Relaxed structures from a DFT study of the etch step (*O)3Si(OH) + H2O(g) → (*O)2Si(OH)2 + *OH (H2O breaking the Si-O back bond) on amorphous SiO2 with 1.4 free OH per nm²

They can include metastable forms, forms that only their symmetry keeps from distorting, and reference structures, such as a clean host or a free molecule. Many lattices were held, and may come from another functional. Learned potentials proposed many of the starting structures, and made any amorphous part.

A slab (10 H, 59 O and 29 Si atoms), relaxed in r2SCAN+rVV10 with the first 34 atoms held:
98
Lattice="12.0481 0 0 -0.1842 12.0409 0 0 0 25" pbc="T T F"
H 6.495 8.504 6
H 1.397 2.37 6.221
H 5.891 4.253 6.189
H 11.44 11.547 6.235
O 0.269 11.591 6.618
O 0.771 2.226 6.933
O 8.161 3.645 7.092
H 10.633 4.226 7.212
Si 6.606 3.958 7.436
Si 6.571 8.685 7.449
Si 0.771 0.764 7.654
O 7.192 10.182 7.744
H 2.94 4.14 7.884
Si 9.444 3.98 8.027
O 5.941 2.668 8.148
O 7.549 7.546 8.092
O 5.076 8.57 8.086
O 2.237 0.405 8.21
O 6.488 5.182 8.481
O 9.145 0.083 8.704
O 11.695 0.874 8.784
O 9.067 5.368 8.81
O 3.884 10.753 8.875
O 9.703 2.679 8.951
Si 7.654 6.183 8.968
Si 7.948 10.878 9.001
Si 3.326 0.06 9.347
Si 10.2 1.178 9.301
Si 4.285 9.267 9.312
O 8.806 9.659 9.647
O 2.968 8.441 9.835
O 6.863 11.426 10.101
O 5.329 9.28 10.562
O 2.308 11.819 10.685
Si 2.984 4.272 9.356
O 3.022 5.871 9.467
O 4.477 1.142 9.637
Si 5.35 2.49 9.647
O 4.364 3.706 10.01
O 1.761 3.606 10.216
O 7.347 6.44 10.529
Si 2.864 7.014 10.569
O 6.568 2.472 10.732
O 10.316 1.064 10.893
Si 9.205 9.508 11.225
O 1.423 6.781 11.274
O 4.162 7.015 11.561
O 10.651 10.106 11.579
O 9.033 3.177 11.695
O 9.055 7.986 11.716
Si 7.063 11.502 11.691
O 11.752 3.12 11.819
Si 1.326 3.296 11.766
Si 5.02 8.364 11.907
Si 10.391 2.272 11.985
Si 7.593 2.494 11.972
Si 7.742 7.067 11.96
O 8.093 10.34 12.054
Si 2.032 0.273 12.174
O 7.991 0.865 12.248
O 2.062 1.917 12.25
O 6.454 7.911 12.516
O 0.313 11.894 12.491
O 5.73 11.505 12.583
O 1.715 4.607 12.68
Si 1.203 6.171 12.77
O 4.085 9.223 12.888
Si 11.319 10.727 12.936
O 8.123 5.943 13.041
O 6.945 3.033 13.342
O 2.838 11.592 13.252
O 10.217 1.583 13.413
O 11.757 6.188 13.394
O 0.186 9.525 13.533
O 1.96 7.312 13.672
O 10.094 11.264 13.906
Si 9.108 0.436 14.005
Si 3.529 10.292 13.966
Si 5.999 11.667 14.223
Si 1.196 8.583 14.399
O 7.608 11.419 14.385
Si 8.683 5.721 14.547
O 5.855 1.114 14.75
H 9.187 3.394 14.717
Si 6.947 2.304 14.832
O 9.46 4.324 14.764
O 4.841 10.717 14.848
O 9.793 6.838 14.937
O 2.414 9.545 14.892
O 8.448 1.644 14.999
Si 11.393 6.55 14.973
H 6.741 6.474 15.414
O 0.201 7.855 15.458
O 7.413 5.806 15.578
H 11.259 4.574 15.894
O 6.559 3.297 16.007
H 6.818 4.238 15.979
O 11.815 5.358 15.975

A slab (10 H, 59 O and 29 Si atoms), relaxed in r2SCAN+rVV10 with the first 34 atoms held:
98
Lattice="12.0481 0 0 -0.1842 12.0409 0 0 0 25" pbc="T T F"
H 6.495 8.504 6
H 1.397 2.37 6.221
H 5.891 4.253 6.189
H 11.44 11.547 6.235
O 0.269 11.591 6.618
O 0.771 2.226 6.933
O 8.161 3.645 7.092
H 10.633 4.226 7.212
Si 6.606 3.958 7.436
Si 6.571 8.685 7.449
Si 0.771 0.764 7.654
O 7.192 10.182 7.744
H 2.94 4.14 7.884
Si 9.444 3.98 8.027
O 5.941 2.668 8.148
O 7.549 7.546 8.092
O 5.076 8.57 8.086
O 2.237 0.405 8.21
O 6.488 5.182 8.481
O 9.145 0.083 8.704
O 11.695 0.874 8.784
O 9.067 5.368 8.81
O 3.884 10.753 8.875
O 9.703 2.679 8.951
Si 7.654 6.183 8.968
Si 7.948 10.878 9.001
Si 3.326 0.06 9.347
Si 10.2 1.178 9.301
Si 4.285 9.267 9.312
O 8.806 9.659 9.647
O 2.968 8.441 9.835
O 6.863 11.426 10.101
O 5.329 9.28 10.562
O 2.308 11.819 10.685
Si 2.935 4.268 9.359
O 2.954 5.868 9.487
O 4.486 1.15 9.654
Si 5.344 2.521 9.661
O 4.319 3.714 9.997
O 1.719 3.586 10.226
O 7.358 6.447 10.531
Si 2.859 7.022 10.586
O 6.531 2.657 10.782
O 10.328 1.022 10.883
Si 9.232 9.534 11.227
O 1.437 6.809 11.338
O 4.176 7.018 11.553
O 10.679 10.103 11.639
O 9.069 8.01 11.71
Si 7.079 11.53 11.681
O 9.083 3.17 11.76
Si 1.323 3.261 11.787
O 11.758 3.034 11.907
Si 7.746 7.106 11.949
Si 5.026 8.371 11.907
Si 10.39 2.182 12.003
Si 7.597 2.511 11.994
O 8.148 10.398 12.046
O 7.917 0.916 12.092
Si 2.068 0.255 12.193
O 2.093 1.899 12.263
O 6.47 7.954 12.501
O 0.359 11.859 12.547
O 5.778 11.472 12.626
O 1.707 4.582 12.69
Si 1.233 6.153 12.816
O 4.096 9.219 12.899
Si 11.404 10.66 12.995
O 8.121 6.005 13.055
O 2.889 11.589 13.267
O 10.18 1.423 13.394
O 11.787 6.191 13.448
O 7.142 2.98 13.471
O 0.297 9.442 13.508
O 2.03 7.24 13.75
H 9.359 3.855 13.846
Si 3.589 10.295 13.989
O 10.265 11.152 14.101
Si 9.267 0.292 14.223
Si 6.092 11.646 14.247
Si 1.288 8.543 14.439
O 7.71 11.34 14.36
Si 8.696 5.842 14.553
O 9.387 4.371 14.66
O 6.055 1.084 14.84
O 2.482 9.535 14.926
O 4.902 10.723 14.871
Si 7.205 2.237 14.959
Si 11.413 6.583 15.015
O 9.82 6.941 14.968
O 8.634 1.456 15.229
O 0.264 7.856 15.506
O 7.468 5.911 15.626
H 11.211 4.581 15.899
O 11.745 5.374 16.031
O 6.821 3.24 16.133
H 7.003 4.19 16.058
H 7.483 6.605 16.289

A slab (10 H, 59 O and 29 Si atoms), relaxed in r2SCAN+rVV10 with the first 34 atoms held:
98
Lattice="12.0481 0 0 -0.1842 12.0409 0 0 0 25" pbc="T T F"
H 6.495 8.504 6
H 1.397 2.37 6.221
H 5.891 4.253 6.189
H 11.44 11.547 6.235
O 0.269 11.591 6.618
O 0.771 2.226 6.933
O 8.161 3.645 7.092
H 10.633 4.226 7.212
Si 6.606 3.958 7.436
Si 6.571 8.685 7.449
Si 0.771 0.764 7.654
O 7.192 10.182 7.744
H 2.94 4.14 7.884
Si 9.444 3.98 8.027
O 5.941 2.668 8.148
O 7.549 7.546 8.092
O 5.076 8.57 8.086
O 2.237 0.405 8.21
O 6.488 5.182 8.481
O 9.145 0.083 8.704
O 11.695 0.874 8.784
O 9.067 5.368 8.81
O 3.884 10.753 8.875
O 9.703 2.679 8.951
Si 7.654 6.183 8.968
Si 7.948 10.878 9.001
Si 3.326 0.06 9.347
Si 10.2 1.178 9.301
Si 4.285 9.267 9.312
O 8.806 9.659 9.647
O 2.968 8.441 9.835
O 6.863 11.426 10.101
O 5.329 9.28 10.562
O 2.308 11.819 10.685
Si 2.929 4.263 9.358
O 2.951 5.864 9.484
O 4.483 1.149 9.652
Si 5.341 2.52 9.659
O 4.311 3.71 9.995
O 1.711 3.589 10.229
O 7.354 6.452 10.529
Si 2.864 7.02 10.579
O 6.519 2.651 10.781
O 10.335 1.039 10.884
Si 9.226 9.534 11.228
O 1.442 6.813 11.336
O 4.178 7.015 11.549
O 10.675 10.099 11.643
O 9.059 3.168 11.711
O 9.067 8.009 11.715
Si 7.077 11.535 11.682
Si 1.307 3.257 11.786
O 11.746 3.049 11.917
Si 7.754 7.092 11.95
Si 5.033 8.366 11.904
Si 10.362 2.209 12.009
Si 7.591 2.521 11.992
O 8.141 10.396 12.045
O 7.907 0.919 12.1
Si 2.066 0.252 12.191
O 2.081 1.896 12.265
O 6.469 7.931 12.513
O 5.775 11.463 12.628
O 0.365 11.844 12.555
O 1.711 4.578 12.694
Si 1.24 6.147 12.804
O 4.104 9.207 12.905
O 8.129 5.98 13.045
Si 11.395 10.658 12.998
O 2.892 11.585 13.264
O 10.178 1.406 13.379
O 11.792 6.189 13.436
O 7.1 2.98 13.457
O 0.284 9.427 13.509
O 2.033 7.224 13.758
Si 3.596 10.296 13.983
O 10.266 11.145 14.111
Si 9.267 0.294 14.216
Si 6.097 11.649 14.248
Si 1.289 8.54 14.427
O 7.713 11.336 14.359
Si 8.66 5.789 14.556
O 9.266 4.297 14.698
O 6.064 1.083 14.843
Si 7.215 2.249 14.94
O 9.802 6.891 14.948
O 2.484 9.527 14.918
O 4.904 10.722 14.872
Si 11.39 6.591 14.98
O 8.636 1.455 15.227
H 9.968 4.145 15.344
H 6.736 6.583 15.444
O 0.269 7.835 15.502
O 7.405 5.909 15.595
H 6.968 4.186 16.045
O 11.6 5.315 15.976
O 6.814 3.232 16.133
H 0.374 5.24 16.463

A slab (10 H, 59 O and 29 Si atoms), relaxed in r2SCAN+rVV10 with the first 34 atoms held:
98
Lattice="12.0481 0 0 -0.1842 12.0409 0 0 0 25" pbc="T T F"
H 6.495 8.504 6
H 1.397 2.37 6.221
H 5.891 4.253 6.189
H 11.44 11.547 6.236
O 0.269 11.59 6.618
O 0.771 2.226 6.933
O 8.161 3.645 7.092
H 10.634 4.226 7.212
Si 6.606 3.958 7.436
Si 6.571 8.685 7.449
Si 0.771 0.764 7.654
O 7.192 10.182 7.744
H 2.94 4.14 7.884
Si 9.444 3.98 8.027
O 5.941 2.668 8.148
O 7.549 7.546 8.092
O 5.076 8.57 8.086
O 2.237 0.405 8.21
O 6.488 5.182 8.481
O 9.145 0.083 8.704
O 11.695 0.874 8.784
O 9.067 5.368 8.81
O 3.884 10.753 8.875
O 9.703 2.679 8.951
Si 7.654 6.183 8.968
Si 7.948 10.878 9
Si 3.326 0.06 9.346
Si 10.2 1.178 9.301
Si 4.285 9.267 9.312
O 8.806 9.659 9.647
O 2.968 8.441 9.835
O 6.863 11.426 10.101
O 5.329 9.28 10.562
O 2.308 11.819 10.685
Si 2.928 4.264 9.358
O 2.95 5.865 9.485
O 4.483 1.149 9.652
Si 5.341 2.521 9.66
O 4.31 3.71 9.996
O 1.708 3.589 10.228
O 7.355 6.452 10.529
Si 2.864 7.02 10.58
O 6.518 2.655 10.782
O 10.336 1.04 10.884
Si 9.226 9.535 11.228
O 1.442 6.813 11.337
O 4.178 7.015 11.55
O 10.674 10.1 11.644
O 9.059 3.17 11.71
O 9.067 8.009 11.715
Si 7.077 11.537 11.681
Si 1.307 3.258 11.786
O 11.746 3.05 11.919
Si 5.034 8.366 11.904
Si 10.362 2.21 12.009
Si 7.591 2.522 11.991
Si 7.755 7.091 11.95
O 8.141 10.397 12.045
O 7.906 0.921 12.096
Si 2.066 0.253 12.191
O 2.081 1.897 12.264
O 6.47 7.932 12.513
O 5.776 11.465 12.628
O 0.366 11.844 12.556
O 1.713 4.578 12.691
Si 1.242 6.146 12.804
O 4.105 9.207 12.906
O 8.13 5.98 13.044
Si 11.396 10.658 12.999
O 2.893 11.587 13.264
O 10.176 1.406 13.379
O 11.794 6.187 13.437
O 7.103 2.979 13.458
O 0.284 9.427 13.511
O 2.034 7.226 13.757
Si 3.597 10.297 13.983
O 10.268 11.146 14.113
Si 9.268 0.294 14.218
Si 6.098 11.651 14.248
Si 1.291 8.54 14.428
O 7.714 11.338 14.359
Si 8.663 5.794 14.556
O 9.269 4.302 14.702
O 6.066 1.085 14.846
Si 7.218 2.249 14.942
O 9.805 6.898 14.94
O 2.485 9.529 14.918
O 4.905 10.724 14.872
Si 11.392 6.593 14.979
O 8.638 1.455 15.231
H 9.966 4.152 15.353
H 6.758 6.608 15.466
O 0.271 7.836 15.505
O 7.411 5.916 15.598
H 6.97 4.187 16.047
O 11.605 5.316 15.974
O 6.816 3.233 16.134
H 0.324 5.303 16.55
